Relaxed structures from a DFT study of the etch step (*O)2Si(OH)2 + HF(g) + MeOH(g) → (*O)2SiF(OH) + CH3OH(g) + H2O(g) (HF replacing OH, with MeOH as the proton's relay) on α-quartz SiO2(0001) with 9.7 geminal silanols per nm²

They can include metastable forms and reference structures, such as a clean host or a free molecule. Learned potentials proposed many of the starting structures, and made any amorphous part.

A slab (CFH33O85Si35), relaxed in r2SCAN+rVV10 with the first 56 atoms held:
155
Lattice="12.8783 0 0 -6.4392 11.153 0 0 0 27.5" pbc="T T F"
O 4.898 0.035 6
H 0.004 0.703 6.009
O 0.299 1.628 6
H 8.283 2.296 6.009
O 8.578 3.221 6
H 3.683 3.89 6.009
O 3.978 4.815 6
H -0.916 5.483 6.009
O -0.621 6.408 6
H 7.363 7.076 6.009
O 7.658 8.001 6
H 2.764 8.669 6.009
O 3.058 9.595 6
H -1.836 10.263 6.009
H 6.634 0.006 6.192
H 2.035 1.599 6.192
H 10.314 3.192 6.192
H 5.714 4.786 6.192
H 1.115 6.379 6.192
H -3.484 7.972 6.192
H 4.794 9.565 6.192
O 7.541 0.274 6.441
O 2.942 1.867 6.441
O -1.658 3.46 6.441
O 6.621 5.053 6.441
O 2.022 6.647 6.441
O -2.578 8.24 6.441
O 5.701 9.833 6.441
Si 4.106 0.968 7.098
Si -0.493 2.562 7.098
Si 7.786 4.155 7.098
Si 3.187 5.748 7.098
Si -1.413 7.341 7.098
Si 6.866 8.935 7.098
Si 2.267 10.528 7.098
O 9.677 0.513 7.697
O 5.077 2.107 7.697
O 0.478 3.7 7.697
O 8.757 5.293 7.697
O 4.157 6.887 7.697
O -0.442 8.48 7.697
O -5.042 10.073 7.697
O -0.869 1.538 8.291
O 7.41 3.131 8.291
O 2.81 4.724 8.291
O -1.789 6.317 8.291
O 6.49 7.911 8.291
O 1.891 9.504 8.291
O -2.709 11.097 8.291
Si 10.744 0.739 8.89
Si 6.144 2.333 8.89
Si 1.545 3.926 8.89
Si -3.054 5.519 8.89
Si 5.225 7.113 8.89
Si 0.625 8.706 8.89
Si -3.974 10.299 8.89
O 6.608 0.914 9.497
O 2.022 2.517 9.509
O 10.289 4.095 9.483
O 5.692 5.689 9.477
O 1.09 7.285 9.483
O -3.495 8.885 9.492
O 4.807 10.47 9.456
O 10.07 1.563 10.1
O 5.459 3.166 10.092
O 0.856 4.771 10.091
O 9.159 6.362 10.099
O 4.541 7.943 10.09
O -0.053 9.538 10.098
O -4.659 11.137 10.089
Si 1.743 1.471 10.712
Si 10.02 3.061 10.694
Si 5.419 4.66 10.69
Si 0.823 6.263 10.705
Si -3.761 7.855 10.709
Si 4.505 9.446 10.666
Si -0.106 11.03 10.708
O 8.554 3.246 11.35
O 3.039 9.689 11.286
O 4.878 0.068 11.382
O 0.285 1.681 11.375
O 3.972 4.867 11.376
O -0.606 6.499 11.422
O 7.659 8.063 11.376
O 7.465 0.108 11.84
O -1.721 3.306 11.816
O 6.569 4.901 11.8
O 1.98 6.506 11.808
O -2.625 8.102 11.837
O 5.623 9.668 11.811
O 2.873 1.676 11.851
Si 2.355 10.581 12.446
Si 4.166 0.977 12.516
Si -0.422 2.623 12.484
Si 7.859 4.199 12.455
Si 3.268 5.818 12.479
Si -1.33 7.434 12.53
Si 6.927 8.999 12.473
O 8.96 5.273 12.934
O 9.85 0.531 12.963
O 5.232 2.072 13.029
O 0.652 3.716 12.988
O 4.34 6.909 12.984
O -4.91 10.117 12.979
O -0.285 8.528 13.089
O 1.981 9.671 13.72
O 3.716 0.116 13.812
O -0.883 1.802 13.797
O 7.398 3.393 13.775
O 2.806 5 13.794
O -1.821 6.587 13.82
O 6.493 8.167 13.79
Si 10.742 0.894 14.269
Si 6.168 2.474 14.29
Si 1.564 4.086 14.278
Si -3.066 5.654 14.257
Si 5.248 7.259 14.28
Si 0.716 8.858 14.325
Si -4.036 10.461 14.299
O 6.938 1.253 15.01
O 2.309 2.853 15.007
O -2.331 4.429 15.015
O 5.997 6 14.972
H -3.909 8.259 15.035
O 5.039 10.802 14.993
O 1.411 7.59 15.051
O -3.54 9.163 15.131
O 1.521 0.309 15.247
H 6.575 0.349 15.157
H 1.901 1.975 15.174
H 10.152 3.546 15.174
H 5.59 5.129 15.165
H 7.862 6.291 15.185
O 8.811 6.528 15.213
H 1 6.712 15.192
H 4.635 9.933 15.184
H 0.573 0.098 15.305
H 8.854 1.599 15.261
O 9.81 1.798 15.262
H 4.298 3.195 15.296
O 5.252 3.391 15.291
H -0.328 4.788 15.256
O 0.625 4.987 15.275
H 3.382 7.934 15.317
O 4.334 8.141 15.306
O -0.084 9.827 15.349
H -0.011 9.73 16.332
H -1.367 7.005 16.639
H -2.759 8.856 16.751
H -2.859 6.578 17.519
C -1.97 7.205 17.53
O -2.341 8.592 17.596
H -1.158 9.301 17.822
F -0.237 9.709 17.886
H -1.375 6.996 18.416

A slab (CFH33O85Si35), relaxed in r2SCAN+rVV10 with the first 56 atoms held:
155
Lattice="12.8783 0 0 -6.4392 11.153 0 0 0 27.5" pbc="T T F"
O 4.898 0.035 6
H 0.004 0.703 6.009
O 0.299 1.628 6
H 8.283 2.296 6.009
O 8.578 3.221 6
H 3.683 3.89 6.009
O 3.978 4.815 6
H -0.916 5.483 6.009
O -0.621 6.408 6
H 7.363 7.076 6.009
O 7.658 8.001 6
H 2.764 8.669 6.009
O 3.058 9.595 6
H -1.836 10.263 6.009
H 6.634 0.006 6.192
H 2.035 1.599 6.192
H 10.314 3.192 6.192
H 5.714 4.786 6.192
H 1.115 6.379 6.192
H -3.484 7.972 6.192
H 4.794 9.565 6.192
O 7.541 0.274 6.441
O 2.942 1.867 6.441
O -1.658 3.46 6.441
O 6.621 5.053 6.441
O 2.022 6.647 6.441
O -2.578 8.24 6.441
O 5.701 9.833 6.441
Si 4.106 0.968 7.098
Si -0.493 2.562 7.098
Si 7.786 4.155 7.098
Si 3.187 5.748 7.098
Si -1.413 7.341 7.098
Si 6.866 8.935 7.098
Si 2.267 10.528 7.098
O 9.677 0.513 7.697
O 5.077 2.107 7.697
O 0.478 3.7 7.697
O 8.757 5.293 7.697
O 4.157 6.887 7.697
O -0.442 8.48 7.697
O -5.042 10.073 7.697
O -0.869 1.538 8.291
O 7.41 3.131 8.291
O 2.81 4.724 8.291
O -1.789 6.317 8.291
O 6.49 7.911 8.291
O 1.891 9.504 8.291
O -2.709 11.097 8.291
Si 10.744 0.739 8.89
Si 6.144 2.333 8.89
Si 1.545 3.926 8.89
Si -3.054 5.519 8.89
Si 5.225 7.113 8.89
Si 0.625 8.706 8.89
Si -3.974 10.299 8.89
O 6.606 0.913 9.491
O 2.029 2.512 9.491
O 10.314 4.096 9.464
O 5.692 5.692 9.487
O 1.101 7.292 9.497
O -3.504 8.878 9.485
O 4.777 10.472 9.482
O 10.053 1.568 10.088
O 5.466 3.166 10.097
O 0.862 4.764 10.09
O 9.15 6.347 10.099
O 4.544 7.944 10.094
O -0.058 9.549 10.095
O -4.64 11.14 10.1
Si 1.764 1.482 10.708
Si 10.01 3.068 10.67
Si 5.415 4.66 10.7
Si 0.827 6.254 10.705
Si -3.772 7.843 10.696
Si 4.501 9.439 10.692
Si -0.092 11.04 10.712
O 8.547 3.302 11.302
O 4.918 0.113 11.433
O 0.306 1.699 11.373
O 3.959 4.858 11.371
O -0.63 6.466 11.372
O 7.645 8.037 11.358
O 3.051 9.641 11.371
O 7.508 0.128 11.813
O 2.901 1.72 11.834
O -1.751 3.284 11.815
O 6.548 4.902 11.829
O 1.964 6.478 11.833
O -2.636 8.085 11.822
O 5.645 9.672 11.811
Si 7.866 4.215 12.449
Si 4.19 1.052 12.539
Si -0.43 2.638 12.465
Si 3.254 5.777 12.501
Si -1.336 7.402 12.486
Si 6.937 8.975 12.465
Si 2.355 10.587 12.483
O 9.881 0.515 12.985
O 0.587 3.785 12.953
O 8.937 5.311 12.953
O 4.329 6.861 13.019
O -0.266 8.494 12.997
O -4.863 10.068 12.961
O 5.236 2.142 13.096
O 7.474 3.341 13.741
O 3.692 0.202 13.827
O -0.844 1.796 13.788
O 2.794 4.927 13.796
O -1.791 6.567 13.794
O 6.492 8.154 13.783
O 1.902 9.76 13.795
Si 10.793 0.879 14.273
Si 6.24 2.478 14.333
Si 1.501 4.079 14.263
Si -3.047 5.659 14.26
Si 5.256 7.24 14.293
Si 0.658 8.849 14.284
Si -3.963 10.394 14.265
O 6.977 1.194 14.989
H 1.623 1.903 14.994
O 2.074 2.76 14.985
O -2.312 4.407 14.976
O 6.018 6.018 15.02
O 1.406 7.603 14.99
O -3.21 9.156 14.976
O 5.114 10.779 14.974
H 6.548 0.343 15.204
H 10.158 3.539 15.165
H 5.656 5.129 15.237
H 0.997 6.73 15.169
H -3.615 8.282 15.162
H 4.702 9.908 15.157
H -5.922 10.997 15.209
O 1.473 0.05 15.299
H 8.916 1.545 15.297
O 9.87 1.75 15.302
H -0.338 4.837 15.278
O 0.617 5.025 15.27
H 7.946 6.357 15.262
O 8.902 6.553 15.266
H 3.386 7.973 15.287
O 4.341 8.163 15.291
H -1.214 9.55 15.299
O -0.26 9.741 15.302
O 5.486 3.429 15.409
H 4.997 2.986 16.141
H 1.973 0.661 16.918
F 4.482 2.045 17.354
H 3.571 1.653 17.494
H 1.277 2.887 17.484
O 2.297 1.079 17.738
C 1.334 2.047 18.179
H 0.355 1.578 18.281
H 1.664 2.4 19.154

A slab (CFH33O85Si35), relaxed in r2SCAN+rVV10 with the first 56 atoms held:
155
Lattice="12.8783 0 0 -6.4392 11.153 0 0 0 27.5" pbc="T T F"
O 4.898 0.035 6
H 0.004 0.703 6.009
O 0.299 1.628 6
H 8.283 2.296 6.009
O 8.578 3.221 6
H 3.683 3.89 6.009
O 3.978 4.815 6
H -0.916 5.483 6.009
O -0.621 6.408 6
H 7.363 7.076 6.009
O 7.658 8.001 6
H 2.764 8.669 6.009
O 3.058 9.595 6
H -1.836 10.263 6.009
H 6.634 0.006 6.192
H 2.035 1.599 6.192
H 10.314 3.192 6.192
H 5.714 4.786 6.192
H 1.115 6.379 6.192
H -3.484 7.972 6.192
H 4.794 9.565 6.192
O 7.541 0.274 6.441
O 2.942 1.867 6.441
O -1.658 3.46 6.441
O 6.621 5.053 6.441
O 2.022 6.647 6.441
O -2.578 8.24 6.441
O 5.701 9.833 6.441
Si 4.106 0.968 7.098
Si -0.493 2.562 7.098
Si 7.786 4.155 7.098
Si 3.187 5.748 7.098
Si -1.413 7.341 7.098
Si 6.866 8.935 7.098
Si 2.267 10.528 7.098
O 9.677 0.513 7.697
O 5.077 2.107 7.697
O 0.478 3.7 7.697
O 8.757 5.293 7.697
O 4.157 6.887 7.697
O -0.442 8.48 7.697
O -5.042 10.073 7.697
O -0.869 1.538 8.291
O 7.41 3.131 8.291
O 2.81 4.724 8.291
O -1.789 6.317 8.291
O 6.49 7.911 8.291
O 1.891 9.504 8.291
O -2.709 11.097 8.291
Si 10.744 0.739 8.89
Si 6.144 2.333 8.89
Si 1.545 3.926 8.89
Si -3.054 5.519 8.89
Si 5.225 7.113 8.89
Si 0.625 8.706 8.89
Si -3.974 10.299 8.89
O 6.614 0.914 9.492
O 2.023 2.512 9.493
O 10.295 4.098 9.484
O 5.695 5.691 9.481
O 1.096 7.288 9.489
O -3.494 8.884 9.491
O 4.788 10.468 9.466
O 10.065 1.567 10.096
O 5.465 3.166 10.095
O 0.86 4.77 10.093
O 9.153 6.359 10.097
O 4.531 7.939 10.088
O -0.051 9.541 10.098
O -4.654 11.137 10.091
Si 1.75 1.475 10.703
Si 10.019 3.063 10.694
Si 5.424 4.661 10.694
Si 0.828 6.262 10.709
Si -3.761 7.853 10.706
Si 4.483 9.438 10.671
Si -0.099 11.034 10.705
O 3.02 9.664 11.307
O 4.885 0.082 11.377
O 0.291 1.685 11.365
O 8.559 3.263 11.355
O 3.974 4.86 11.377
O -0.604 6.501 11.416
O 7.657 8.07 11.369
O 7.474 0.119 11.836
O 2.889 1.705 11.829
O -1.724 3.296 11.821
O 6.568 4.904 11.81
O 1.981 6.491 11.82
O -2.628 8.091 11.835
O 5.601 9.657 11.814
Si 4.175 1.004 12.502
Si -0.42 2.618 12.477
Si 7.864 4.211 12.465
Si 3.269 5.799 12.488
Si -1.333 7.425 12.533
Si 6.918 9.004 12.462
Si 2.347 10.575 12.46
O -4.947 10.161 12.947
O 9.872 0.502 12.968
O 5.249 2.082 13.033
O 0.646 3.717 12.981
O 8.949 5.294 12.959
O 4.344 6.886 12.999
O -0.298 8.525 13.091
O 3.698 0.155 13.792
O -0.856 1.779 13.79
O 7.413 3.392 13.781
O 2.815 4.963 13.797
O -1.798 6.555 13.814
O 6.504 8.168 13.786
O 1.946 9.7 13.751
Si -3.987 10.382 14.232
Si 10.771 0.867 14.267
Si 6.19 2.468 14.297
Si 1.56 4.062 14.274
Si -3.037 5.628 14.273
Si 5.263 7.254 14.28
Si 0.689 8.862 14.339
O -3.337 9.071 14.875
O 6.968 1.253 15.016
O 2.298 2.798 14.972
O -2.286 4.374 14.967
O 6.011 6.007 14.994
O 1.399 7.579 15.025
O 5.088 10.778 14.985
H -3.753 8.206 15.052
H 6.617 0.351 15.214
H 1.869 1.951 15.18
H 10.18 3.51 15.167
H 5.608 5.134 15.176
H 7.921 6.262 15.241
H 0.98 6.713 15.195
H 4.677 9.909 15.17
O 1.555 0.071 15.347
H 8.879 1.563 15.259
O 9.838 1.75 15.276
H 4.32 3.185 15.296
O 5.272 3.38 15.304
H -0.316 4.758 15.279
O 0.64 4.944 15.297
O 8.873 6.471 15.291
H 3.393 7.949 15.303
O 4.347 8.149 15.299
H -5.85 11.088 15.269
O -0.046 9.857 15.385
H -0.678 9.562 16.079
H -4.196 10.586 16.981
H -4.612 8.248 17.321
F -1.578 9.262 17.394
H -2.487 9.646 17.506
O -3.829 10.139 17.764
C -4.688 9.032 18.078
H 7.158 9.372 18.164
H -4.359 8.636 19.036

A slab (CFH33O85Si35), relaxed in r2SCAN+rVV10 with the first 56 atoms held:
155
Lattice="12.8783 0 0 -6.4392 11.153 0 0 0 27.5" pbc="T T F"
O 4.898 0.035 6
H 0.004 0.703 6.009
O 0.299 1.628 6
H 8.283 2.296 6.009
O 8.578 3.221 6
H 3.683 3.89 6.009
O 3.978 4.815 6
H -0.916 5.483 6.009
O -0.621 6.408 6
H 7.363 7.076 6.009
O 7.658 8.001 6
H 2.764 8.669 6.009
O 3.058 9.595 6
H -1.836 10.263 6.009
H 6.634 0.006 6.192
H 2.035 1.599 6.192
H 10.314 3.192 6.192
H 5.714 4.786 6.192
H 1.115 6.379 6.192
H -3.484 7.972 6.192
H 4.794 9.565 6.192
O 7.541 0.274 6.441
O 2.942 1.867 6.441
O -1.658 3.46 6.441
O 6.621 5.053 6.441
O 2.022 6.647 6.441
O -2.578 8.24 6.441
O 5.701 9.833 6.441
Si 4.106 0.968 7.098
Si -0.493 2.562 7.098
Si 7.786 4.155 7.098
Si 3.187 5.748 7.098
Si -1.413 7.341 7.098
Si 6.866 8.935 7.098
Si 2.267 10.528 7.098
O 9.677 0.513 7.697
O 5.077 2.107 7.697
O 0.478 3.7 7.697
O 8.757 5.293 7.697
O 4.157 6.887 7.697
O -0.442 8.48 7.697
O -5.042 10.073 7.697
O -0.869 1.538 8.291
O 7.41 3.131 8.291
O 2.81 4.724 8.291
O -1.789 6.317 8.291
O 6.49 7.911 8.291
O 1.891 9.504 8.291
O -2.709 11.097 8.291
Si 10.744 0.739 8.89
Si 6.144 2.333 8.89
Si 1.545 3.926 8.89
Si -3.054 5.519 8.89
Si 5.225 7.113 8.89
Si 0.625 8.706 8.89
Si -3.974 10.299 8.89
O 6.605 0.913 9.49
O 2.028 2.512 9.49
O 10.315 4.096 9.463
O 5.694 5.693 9.489
O 1.101 7.293 9.499
O -3.505 8.878 9.485
O 4.775 10.471 9.481
O 10.054 1.568 10.088
O 5.465 3.167 10.096
O 0.863 4.764 10.09
O 9.15 6.347 10.098
O 4.541 7.944 10.093
O -0.059 9.55 10.094
O -4.643 11.141 10.098
Si 1.761 1.483 10.707
Si 10.012 3.068 10.67
Si 5.414 4.66 10.701
Si 0.827 6.253 10.707
Si -3.774 7.843 10.696
Si 4.498 9.439 10.691
Si -0.094 11.041 10.713
O 8.546 3.303 11.298
O 4.917 0.115 11.435
O 0.304 1.702 11.373
O 3.957 4.859 11.368
O -0.632 6.462 11.369
O 7.642 8.036 11.354
O 3.049 9.642 11.371
O 7.506 0.13 11.813
O 2.898 1.719 11.834
O -1.751 3.286 11.816
O 6.545 4.897 11.833
O 1.963 6.476 11.837
O -2.637 8.084 11.821
O 5.643 9.675 11.808
Si 7.865 4.21 12.449
Si 4.186 1.052 12.54
Si -0.43 2.641 12.468
Si 3.254 5.773 12.503
Si -1.337 7.397 12.483
Si 6.935 8.977 12.461
Si 2.354 10.589 12.483
O 9.878 0.516 12.986
O 0.586 3.788 12.957
O 8.932 5.308 12.956
O 4.33 6.858 13.021
O -0.264 8.486 12.992
O -4.861 10.068 12.953
O 5.23 2.141 13.101
O 7.477 3.327 13.737
O 3.692 0.198 13.828
O -0.844 1.796 13.787
O 2.798 4.921 13.797
O -1.795 6.566 13.792
O 6.49 8.162 13.781
O 1.896 9.765 13.794
Si 10.793 0.879 14.274
Si 6.233 2.483 14.337
Si 1.502 4.08 14.269
Si -3.05 5.658 14.261
Si 5.257 7.242 14.293
Si 0.656 8.846 14.28
Si -3.968 10.391 14.259
O 6.951 1.199 15.015
H 1.58 1.928 15.049
O 2.075 2.755 14.98
O -2.319 4.409 14.983
O 6.029 6.027 15.02
O 1.406 7.608 14.996
O -3.211 9.155 14.975
O 5.114 10.776 14.969
H -3.612 8.274 15.147
H 6.529 0.335 15.187
H 10.155 3.541 15.174
H 5.673 5.132 15.23
H 1.002 6.73 15.172
H -1.233 9.544 15.246
H 4.7 9.908 15.157
H -5.927 10.988 15.223
O 1.472 0.031 15.306
H 8.917 1.543 15.302
O 9.869 1.749 15.303
H -0.331 4.844 15.295
O 0.621 5.042 15.264
H 7.943 6.367 15.257
O 8.9 6.562 15.262
H 3.387 7.97 15.291
O 4.341 8.164 15.291
O -0.28 9.735 15.289
O 5.488 3.457 15.396
H 4.991 3.067 16.152
H 2.133 0.541 16.881
H 3.624 1.75 17.527
F 4.408 2.366 17.478
O 2.589 0.785 17.709
H -2.591 10.263 17.71
C -3.352 10.744 18.328
H -4.172 10.048 18.51
H -2.913 11.039 19.277

A slab (FH27O83Si35), relaxed in r2SCAN+rVV10 with the first 56 atoms held:
146
Lattice="12.8783 0 0 -6.4392 11.153 0 0 0 27.5" pbc="T T F"
O 4.898 0.035 6
H 0.004 0.703 6.009
O 0.299 1.628 6
H 8.283 2.296 6.009
O 8.578 3.221 6
H 3.683 3.89 6.009
O 3.978 4.815 6
H -0.916 5.483 6.009
O -0.621 6.408 6
H 7.363 7.076 6.009
O 7.658 8.001 6
H 2.764 8.669 6.009
O 3.058 9.595 6
H -1.836 10.263 6.009
H 6.634 0.006 6.192
H 2.035 1.599 6.192
H 10.314 3.192 6.192
H 5.714 4.786 6.192
H 1.115 6.379 6.192
H -3.484 7.972 6.192
H 4.794 9.565 6.192
O 7.541 0.274 6.441
O 2.942 1.867 6.441
O -1.658 3.46 6.441
O 6.621 5.053 6.441
O 2.022 6.647 6.441
O -2.578 8.24 6.441
O 5.701 9.833 6.441
Si 4.106 0.968 7.098
Si -0.493 2.562 7.098
Si 7.786 4.155 7.098
Si 3.187 5.748 7.098
Si -1.413 7.341 7.098
Si 6.866 8.935 7.098
Si 2.267 10.528 7.098
O 9.677 0.513 7.697
O 5.077 2.107 7.697
O 0.478 3.7 7.697
O 8.757 5.293 7.697
O 4.157 6.887 7.697
O -0.442 8.48 7.697
O -5.042 10.073 7.697
O -0.869 1.538 8.291
O 7.41 3.131 8.291
O 2.81 4.724 8.291
O -1.789 6.317 8.291
O 6.49 7.911 8.291
O 1.891 9.504 8.291
O -2.709 11.097 8.291
Si 10.744 0.739 8.89
Si 6.144 2.333 8.89
Si 1.545 3.926 8.89
Si -3.054 5.519 8.89
Si 5.225 7.113 8.89
Si 0.625 8.706 8.89
Si -3.974 10.299 8.89
O 6.614 0.914 9.489
O 2.028 2.511 9.49
O 10.297 4.098 9.48
O 5.704 5.694 9.481
O 1.082 7.285 9.494
O -3.498 8.88 9.482
O 4.779 10.469 9.476
O 10.065 1.573 10.095
O 5.472 3.169 10.098
O 0.859 4.762 10.093
O 9.15 6.355 10.097
O 4.535 7.942 10.09
O -0.05 9.543 10.097
O -4.65 11.135 10.094
Si 1.751 1.475 10.698
Si 10.03 3.069 10.698
Si 5.438 4.666 10.698
Si 0.817 6.252 10.709
Si -3.768 7.85 10.698
Si 4.493 9.438 10.686
Si -0.091 11.035 10.703
O 3.037 9.657 11.348
O 4.894 0.082 11.381
O 0.296 1.681 11.362
O 8.581 3.283 11.377
O 3.985 4.876 11.372
O -0.624 6.46 11.413
O 7.653 8.063 11.362
O 7.484 0.121 11.829
O 2.888 1.7 11.829
O -1.7 3.303 11.809
O 6.582 4.909 11.813
O 1.971 6.489 11.817
O -2.629 8.095 11.819
O 5.625 9.667 11.814
Si 4.186 1.017 12.492
Si -0.405 2.622 12.477
Si 7.88 4.232 12.487
Si 3.274 5.816 12.48
Si -1.349 7.403 12.514
Si 6.927 8.988 12.469
Si 2.35 10.588 12.477
O 9.864 0.519 12.989
O 5.253 2.099 13.019
O 0.678 3.707 12.975
O 8.953 5.321 12.994
O 4.331 6.921 12.985
O -0.286 8.508 13.026
O -4.904 10.12 12.954
O 3.718 0.163 13.795
O -0.842 1.772 13.78
O 7.418 3.392 13.787
O 2.834 4.978 13.79
O -1.825 6.613 13.836
O 6.504 8.159 13.785
O 1.918 9.737 13.781
Si -4.035 10.504 14.249
Si 10.791 0.868 14.275
Si 6.185 2.48 14.292
Si 1.58 4.078 14.271
Si -3.002 5.596 14.312
Si 5.255 7.257 14.278
Si 0.68 8.832 14.285
O -2.112 4.332 14.826
O 6.95 1.241 14.998
O 2.321 2.831 14.992
O 5.976 5.995 14.976
O 1.407 7.567 14.977
F -3.473 9.214 14.974
O 5.109 10.77 14.972
H 6.553 0.374 15.205
H 1.882 1.988 15.21
H 10.345 3.516 15.156
H -0.315 4.771 15.219
H 5.565 5.132 15.179
H 0.997 6.695 15.156
H 4.701 9.905 15.179
H 0.555 0.017 15.293
O 1.51 0.226 15.282
H 8.927 1.591 15.294
O 9.887 1.75 15.309
H 4.301 3.173 15.289
O 5.256 3.363 15.308
O 0.642 4.971 15.266
H 3.393 7.961 15.299
O 4.344 8.163 15.294
O -0.171 9.758 15.342
H 8.002 6.237 15.353
O 8.957 6.179 15.496
H -1.087 9.502 15.499
